Relaxed structures: I-42d CdGeAs2(100) on P63mc ZnO(10-10)

1 cell of CdGeAs2(100) on 4 of ZnO(10-10), with [010] along [1-21-3]; the film is strained by +4.2% and −3.9% in the plane and +0.0% along its normal. The learned potential PET-MAD placed the film on the substrate, for up to three pairs of terminations. DFT then relaxed up to 6 Å on each side of the interface, with the rest of the substrate held and the rest of the film rigid, and the same atoms of each slab alone.

The interface (32 As, 16 Cd, 16 Ge, 64 O and 64 Zn atoms), relaxed in r2SCAN+rVV10:
192
Lattice="3.232 5.2019 0 -9.6961 5.2019 0 0 0 60.48" pbc="T T F"
O -4.851 3.217 7.497
O -1.619 3.217 7.497
O 1.613 3.217 7.497
O -4.851 8.418 7.497
Zn -8.087 5.027 7.821
Zn -4.855 5.027 7.821
Zn -1.623 5.027 7.821
Zn 1.609 5.027 7.821
Zn -3.235 2.608 8.299
Zn -0.003 2.608 8.299
Zn -6.467 7.81 8.299
Zn -3.235 7.809 8.299
O -0.007 0.644 8.425
O -6.471 5.846 8.425
O -3.239 5.846 8.425
O -0.007 5.846 8.425
O -3.233 3.235 10.255
O -0.001 3.235 10.255
Zn -6.466 5.194 10.328
Zn -3.233 5.194 10.328
Zn -0.001 5.194 10.328
O -6.465 8.436 10.255
O -3.233 8.436 10.255
Zn -6.466 10.396 10.328
Zn -4.849 2.624 11.173
Zn -1.617 2.625 11.173
Zn 1.615 2.624 11.173
O -8.081 5.846 11.204
O -4.849 5.846 11.204
O -1.617 5.846 11.204
O 1.615 5.846 11.204
Zn -4.849 7.826 11.173
O -4.848 3.228 13.058
O -1.616 3.228 13.058
O 1.616 3.228 13.058
Zn -8.08 5.204 13.058
Zn -4.848 5.204 13.058
Zn -1.616 5.204 13.058
Zn 1.616 5.204 13.058
O -4.848 8.43 13.058
O 0 0.627 13.991
Zn -3.232 2.603 13.991
Zn 0 2.603 13.991
O -6.464 5.829 13.991
O -3.232 5.829 13.991
O 0 5.829 13.991
Zn -6.464 7.805 13.991
Zn -3.232 7.805 13.991
Zn 0 0.002 15.857
O -3.232 3.228 15.857
O 0 3.228 15.857
Zn -6.464 5.204 15.857
Zn -3.232 5.204 15.857
Zn 0 5.204 15.857
O -6.464 8.43 15.857
O -3.232 8.43 15.857
Zn -4.848 2.603 16.79
Zn -1.616 2.603 16.79
Zn 1.616 2.603 16.79
O -8.08 5.829 16.79
O -4.848 5.829 16.79
O -1.616 5.829 16.79
O 1.616 5.829 16.79
Zn -4.848 7.805 16.79
O -4.848 3.228 18.656
O -1.616 3.228 18.656
O 1.616 3.228 18.656
Zn -8.08 5.204 18.656
Zn -4.848 5.204 18.656
Zn -1.616 5.204 18.656
Zn 1.616 5.204 18.656
O -4.848 8.43 18.656
O 0 0.627 19.589
Zn -3.232 2.603 19.589
Zn 0 2.603 19.589
O -6.464 5.829 19.589
O -3.232 5.829 19.589
O 0 5.829 19.589
Zn -6.464 7.805 19.589
Zn -3.232 7.805 19.589
Zn 0 0.002 21.455
O -3.232 3.228 21.455
O 0 3.228 21.455
Zn -6.464 5.204 21.455
Zn -3.232 5.204 21.455
Zn 0 5.204 21.455
O -6.464 8.43 21.455
O -3.232 8.43 21.455
Zn -4.848 2.603 22.388
Zn -1.616 2.603 22.388
Zn 1.616 2.603 22.388
O -8.08 5.829 22.388
O -4.848 5.829 22.388
O -1.616 5.829 22.388
O 1.616 5.829 22.388
Zn -4.848 7.805 22.388
O -4.834 3.208 24.24
Zn -4.8 5.17 24.225
Zn -1.659 5.172 24.242
Zn 1.601 5.178 24.221
O -1.611 3.199 24.282
O 1.604 3.2 24.29
Zn -8.054 5.225 24.254
O -4.837 8.45 24.252
O -0.011 0.598 25.121
O -0.029 5.8 25.108
O -6.402 5.89 25.091
Zn -3.229 7.76 25.139
Zn -3.237 2.569 25.206
Zn -0.01 2.562 25.24
Zn -6.438 7.857 25.212
O -3.243 5.795 25.253
Zn 0.041 5.12 26.933
Zn -6.282 5.248 26.886
O -3.131 8.462 26.945
O -3.29 3.244 27.048
Zn 3.059 5.187 26.991
Zn -3.171 5.196 27.147
O 0.053 3.124 27.188
O -6.486 8.34 27.157
O -8.061 5.486 27.686
O 1.541 5.92 27.794
O -1.51 5.773 27.95
Zn -8.064 7.456 27.997
Zn -1.625 7.717 27.983
Zn -4.748 8.706 28.023
Zn -1.7 2.591 28.064
O -4.861 5.668 28.162
Ge -5.128 6.645 29.616
Cd -0.558 4.809 29.784
As -3.172 7.847 30.079
As -2.751 3.441 30.273
As -7.415 6.608 30.373
As 1.892 5.116 30.531
Ge -1.929 1.851 31.891
Cd -2.751 5.64 31.905
Ge 1.991 3.204 32.006
Cd -6.992 4.405 31.959
As 0.007 2.488 33.252
As -0.659 6.528 33.334
As -5.794 8.842 33.425
As -4.864 5.084 33.473
Ge -4.453 3.121 34.885
Cd -0.426 4.416 34.927
Cd -9.277 5.751 34.925
Ge -5.24 7.038 34.886
As -3.233 7.686 36.162
As -2.548 3.642 36.345
As -7.152 6.521 36.342
As 1.616 5.081 36.501
Ge -2.008 1.837 37.865
Cd -6.89 4.416 37.907
Cd -2.813 5.751 37.904
Ge -7.685 8.323 37.864
As -0.001 2.484 39.141
As -0.688 6.521 39.321
As -5.78 8.844 39.324
As -4.848 5.081 39.481
Ge -4.453 3.121 40.843
Ge -5.24 7.038 40.844
Cd -0.426 4.416 40.886
Cd -9.277 5.751 40.883
As -3.233 7.686 42.121
As -2.548 3.642 42.304
As -7.152 6.521 42.3
As 1.616 5.081 42.46
Ge -2.008 1.837 43.824
Ge -7.685 8.323 43.823
Cd -6.89 4.416 43.865
Cd -2.813 5.751 43.863
As -0.001 2.484 45.1
As -0.688 6.521 45.279
As -5.78 8.844 45.283
As -4.848 5.081 45.439
Ge -4.453 3.121 46.802
Cd -0.426 4.416 46.845
Cd -9.277 5.751 46.842
Ge -5.24 7.038 46.803
As -3.247 7.682 48.103
As -2.532 3.696 48.174
As -7.169 6.525 48.31
As 1.609 5.113 48.392
Ge -1.976 1.929 49.689
Ge -7.669 8.391 49.831
Cd -7.138 4.333 49.863
Cd -2.918 5.706 49.861
As -0.158 2.924 51.101
As -0.781 7.038 51.107
As -4.687 4.253 51.282
As -5.81 8.432 51.424
Cd 0.308 0.5 51.676
Ge -3.386 3.256 53.009

The strained slab of I-42d CdGeAs2(100) alone (32 As, 16 Cd and 16 Ge atoms), relaxed in r2SCAN+rVV10:
64
Lattice="3.232 5.2019 0 -9.6961 5.2019 0 0 0 38.4" pbc="T T F"
Ge -5.902 8.396 7.124
Cd -0.359 4.329 8.317
As -2.713 3.475 8.503
As -4.235 7.346 8.515
As 2.016 5.073 8.834
As -6.597 6.639 8.767
Ge -1.906 1.886 10.155
Cd -6.877 4.184 10.199
Cd -2.758 5.525 10.22
Ge -7.583 8.309 10.315
As 0.07 2.467 11.527
As -0.651 6.514 11.611
As -4.856 5.037 11.798
As -5.737 8.857 11.766
Ge -4.433 3.102 13.197
Cd -0.406 4.397 13.24
Cd -9.257 5.732 13.237
Ge -5.22 7.019 13.198
As -3.214 7.667 14.475
As -2.528 3.623 14.657
As -7.132 6.502 14.654
As 1.635 5.062 14.814
Ge -1.988 1.817 16.177
Cd -6.871 4.397 16.219
Cd -2.793 5.732 16.217
Ge -7.665 8.304 16.177
As 0.019 2.465 17.454
As -0.668 6.502 17.633
As -5.76 8.825 17.637
As -4.829 5.062 17.793
Ge -4.433 3.102 19.156
Cd -0.406 4.397 19.199
Cd -9.257 5.732 19.196
Ge -5.22 7.019 19.157
As -3.214 7.667 20.433
As -2.528 3.623 20.616
As -7.132 6.502 20.613
As 1.635 5.062 20.773
Ge -1.988 1.817 22.136
Ge -7.665 8.304 22.135
Cd -6.871 4.397 22.178
Cd -2.793 5.732 22.175
As 0.019 2.465 23.413
As -0.668 6.502 23.592
As -5.76 8.825 23.595
As -4.829 5.062 23.752
Ge -4.433 3.102 25.115
Ge -5.22 7.019 25.115
Cd -0.406 4.397 25.157
Cd -9.257 5.732 25.155
As -3.227 7.663 26.416
As -2.512 3.677 26.486
As -7.149 6.506 26.622
As 1.629 5.094 26.704
Ge -1.956 1.91 28.002
Ge -7.649 8.372 28.143
Cd -7.118 4.314 28.175
Cd -2.898 5.687 28.173
As -0.138 2.905 29.413
As -0.761 7.019 29.419
As -4.667 4.234 29.594
As -5.791 8.412 29.737
Cd -9.368 5.683 29.988
Ge -3.366 3.237 31.322

The interface (32 As, 16 Cd, 16 Ge, 64 O and 64 Zn atoms), relaxed in r2SCAN+rVV10:
192
Lattice="3.232 5.2019 0 -9.6961 5.2019 0 0 0 60.48" pbc="T T F"
O -4.851 3.217 7.536
O -1.619 3.217 7.536
O 1.613 3.217 7.536
O -4.851 8.418 7.536
Zn -8.087 5.027 7.86
Zn -4.855 5.027 7.86
Zn -1.623 5.027 7.86
Zn 1.609 5.027 7.86
Zn -3.235 2.608 8.338
Zn -0.003 2.608 8.338
Zn -6.467 7.81 8.338
Zn -3.235 7.809 8.338
O -0.007 0.644 8.465
O -6.471 5.846 8.465
O -3.239 5.846 8.465
O -0.007 5.846 8.465
O -3.233 3.235 10.295
O -0.001 3.235 10.295
O -6.465 8.436 10.295
O -3.233 8.436 10.295
Zn -6.466 5.194 10.367
Zn -3.233 5.194 10.367
Zn -0.001 5.194 10.367
Zn -6.466 10.396 10.367
Zn -4.849 2.624 11.212
Zn -1.617 2.625 11.212
Zn 1.615 2.624 11.212
O -8.081 5.846 11.244
O -4.849 5.846 11.244
O -1.617 5.846 11.244
O 1.615 5.846 11.244
Zn -4.849 7.826 11.212
O -4.848 3.228 13.098
O -1.616 3.228 13.098
O 1.616 3.228 13.098
Zn -8.08 5.204 13.098
Zn -4.848 5.204 13.098
Zn -1.616 5.204 13.098
Zn 1.616 5.204 13.098
O -4.848 8.43 13.098
O 0 0.627 14.031
Zn -3.232 2.603 14.031
Zn 0 2.603 14.031
O -6.464 5.829 14.031
O -3.232 5.829 14.031
O 0 5.829 14.031
Zn -6.464 7.805 14.031
Zn -3.232 7.805 14.031
Zn 0 0.002 15.897
O -3.232 3.228 15.897
O 0 3.228 15.897
Zn -6.464 5.204 15.897
Zn -3.232 5.204 15.897
Zn 0 5.204 15.897
O -6.464 8.43 15.897
O -3.232 8.43 15.897
Zn -4.848 2.603 16.83
Zn -1.616 2.603 16.83
Zn 1.616 2.603 16.83
O -8.08 5.829 16.83
O -4.848 5.829 16.83
O -1.616 5.829 16.83
O 1.616 5.829 16.83
Zn -4.848 7.805 16.83
O -4.848 3.228 18.696
O -1.616 3.228 18.696
O 1.616 3.228 18.696
Zn -8.08 5.204 18.696
Zn -4.848 5.204 18.696
Zn -1.616 5.204 18.696
Zn 1.616 5.204 18.696
O -4.848 8.43 18.696
O 0 0.627 19.629
Zn -3.232 2.603 19.629
Zn 0 2.603 19.629
O -6.464 5.829 19.629
O -3.232 5.829 19.629
O 0 5.829 19.629
Zn -6.464 7.805 19.629
Zn -3.232 7.805 19.629
Zn 0 0.002 21.495
O -3.232 3.228 21.495
O 0 3.228 21.495
Zn -6.464 5.204 21.495
Zn -3.232 5.204 21.495
Zn 0 5.204 21.495
O -6.464 8.43 21.495
O -3.232 8.43 21.495
Zn -4.848 2.603 22.428
Zn -1.616 2.603 22.428
Zn 1.616 2.603 22.428
O -8.08 5.829 22.428
O -4.848 5.829 22.428
O -1.616 5.829 22.428
O 1.616 5.829 22.428
Zn -4.848 7.805 22.428
O -4.774 3.208 24.269
O -1.625 3.208 24.31
O 1.598 3.248 24.31
Zn -8.092 5.24 24.303
Zn -4.861 5.177 24.283
Zn -1.564 5.184 24.293
Zn 1.599 5.226 24.311
O -4.853 8.472 24.251
Zn -3.219 7.738 25.049
O -6.461 5.904 25.136
Zn -0.015 2.612 25.232
O -3.205 5.774 25.182
Zn -6.435 7.854 25.197
O -0.022 0.641 25.252
Zn -3.223 2.584 25.289
O 0.003 5.801 25.35
O -3.141 8.527 26.773
Zn -3.28 5.185 27.043
Zn -6.458 5.272 27.021
O -6.412 8.491 27.102
Zn 0.022 0.054 27.151
O -3.185 3.181 27.198
O -0.044 3.208 27.151
Zn 0.056 5.181 27.244
Zn -8.035 7.708 27.724
O -4.842 6.046 27.791
Zn -4.677 7.974 27.895
Zn -4.926 2.779 28.03
O -8.047 5.868 27.974
O -1.64 5.851 28.097
Zn -1.59 2.455 28.155
O 1.666 5.679 28.248
As -6.485 3.616 29.749
As -2.319 5.266 29.775
Cd -5.098 5.758 30.028
Cd 2.425 5.296 30.46
Ge -1.349 3.118 30.56
Ge -2.136 7.277 31.15
As 0.548 3.866 31.905
As -8.229 5.432 31.983
As -3.26 2.775 32.111
As -4.223 6.705 32.312
Ge 0.948 2.051 33.517
Ge -4.856 8.696 33.524
Cd 0.159 5.824 33.65
Cd -3.99 4.622 33.79
As -6.788 7.949 34.856
As -1.01 1.583 35.036
As -6.102 3.905 35.039
As -1.938 5.344 35.196
Ge -1.543 3.384 36.558
Cd 2.483 4.679 36.601
Cd -6.367 6.014 36.598
Ge -2.33 7.301 36.559
As -3.556 2.747 37.836
As 0.362 3.905 38.018
As -4.242 6.785 38.015
As -8.403 5.344 38.175
Ge 0.902 2.099 39.538
Ge -4.775 8.586 39.538
Cd -3.98 4.679 39.58
Cd 0.097 6.014 39.578
As -6.788 7.949 40.815
As -1.01 1.583 40.994
As -6.102 3.905 40.998
As -1.938 5.344 41.154
Ge -1.543 3.384 42.517
Ge -2.33 7.301 42.518
Cd 2.483 4.679 42.56
Cd -6.367 6.014 42.557
As -3.556 2.747 43.794
As 0.362 3.905 43.977
As -4.242 6.785 43.974
As -8.403 5.344 44.134
Ge 0.902 2.099 45.497
Cd -3.98 4.679 45.539
Cd 0.097 6.014 45.536
Ge -4.775 8.586 45.496
As -6.788 7.949 46.774
As -1.01 1.583 46.953
As -6.102 3.905 46.956
As -1.938 5.344 47.113
Cd -6.17 6.099 48.448
Ge -1.561 3.405 48.486
Cd 2.312 4.628 48.547
Ge -2.361 7.252 48.5
As -8.356 5.492 49.711
As -3.611 2.813 49.785
As 0.214 3.858 50.1
As -4.205 6.859 50.093
Cd -5.121 4.567 51.138
Cd 0.758 6.162 51.231
Ge -4.467 8.988 51.293
Ge 1.112 1.991 51.428
As -6.475 8.704 52.746
As -0.529 0.696 52.953

The strained slab of I-42d CdGeAs2(100) alone (32 As, 16 Cd and 16 Ge atoms), relaxed in r2SCAN+rVV10:
64
Lattice="3.232 5.2019 0 -9.6961 5.2019 0 0 0 38.4" pbc="T T F"
As -4.909 3.951 7.246
As -2.528 4.736 7.469
Ge -2.114 7.147 8.81
Ge -1.721 2.871 8.935
Cd -6.073 5.42 9.061
Cd 2.119 5.465 9.187
As 0.279 3.793 10.146
As -4.204 6.913 10.155
As -3.617 2.569 10.439
As -8.386 5.325 10.36
Ge 0.961 2.1 11.749
Cd -3.97 4.803 11.778
Ge -4.775 8.58 11.785
Cd 0.164 5.75 11.928
As -6.76 7.917 13.057
As -0.982 1.551 13.237
As -6.074 3.874 13.24
As -1.911 5.313 13.396
Ge -1.515 3.353 14.759
Cd 2.511 4.647 14.802
Cd -6.339 5.983 14.799
Ge -2.303 7.27 14.76
As -3.528 2.716 16.037
As 0.39 3.874 16.219
As -4.214 6.753 16.216
As -8.375 5.313 16.376
Ge 0.929 2.068 17.739
Ge -4.747 8.555 17.738
Cd -3.953 4.647 17.781
Cd 0.125 5.983 17.778
As -6.76 7.917 19.016
As -0.982 1.551 19.195
As -6.074 3.874 19.199
As -1.911 5.313 19.355
Ge -1.515 3.353 20.718
Ge -2.303 7.27 20.719
Cd 2.511 4.647 20.761
Cd -6.339 5.983 20.758
As -3.528 2.716 21.995
As 0.39 3.874 22.178
As -4.214 6.753 22.174
As -8.375 5.313 22.335
Ge 0.929 2.068 23.698
Cd -3.953 4.647 23.74
Cd 0.125 5.983 23.737
Ge -4.747 8.555 23.697
As -6.76 7.917 24.974
As -0.982 1.551 25.154
As -6.074 3.874 25.157
As -1.911 5.313 25.314
Cd -6.143 6.068 26.649
Ge -1.533 3.374 26.687
Cd 2.339 4.596 26.748
Ge -2.333 7.22 26.701
As -8.328 5.461 27.912
As -3.583 2.782 27.986
As 0.242 3.826 28.301
As -4.177 6.828 28.294
Cd -5.093 4.536 29.339
Cd 0.786 6.131 29.432
Ge -4.439 8.956 29.494
Ge 1.14 1.96 29.629
As -6.448 8.673 30.947
As -0.501 0.665 31.154
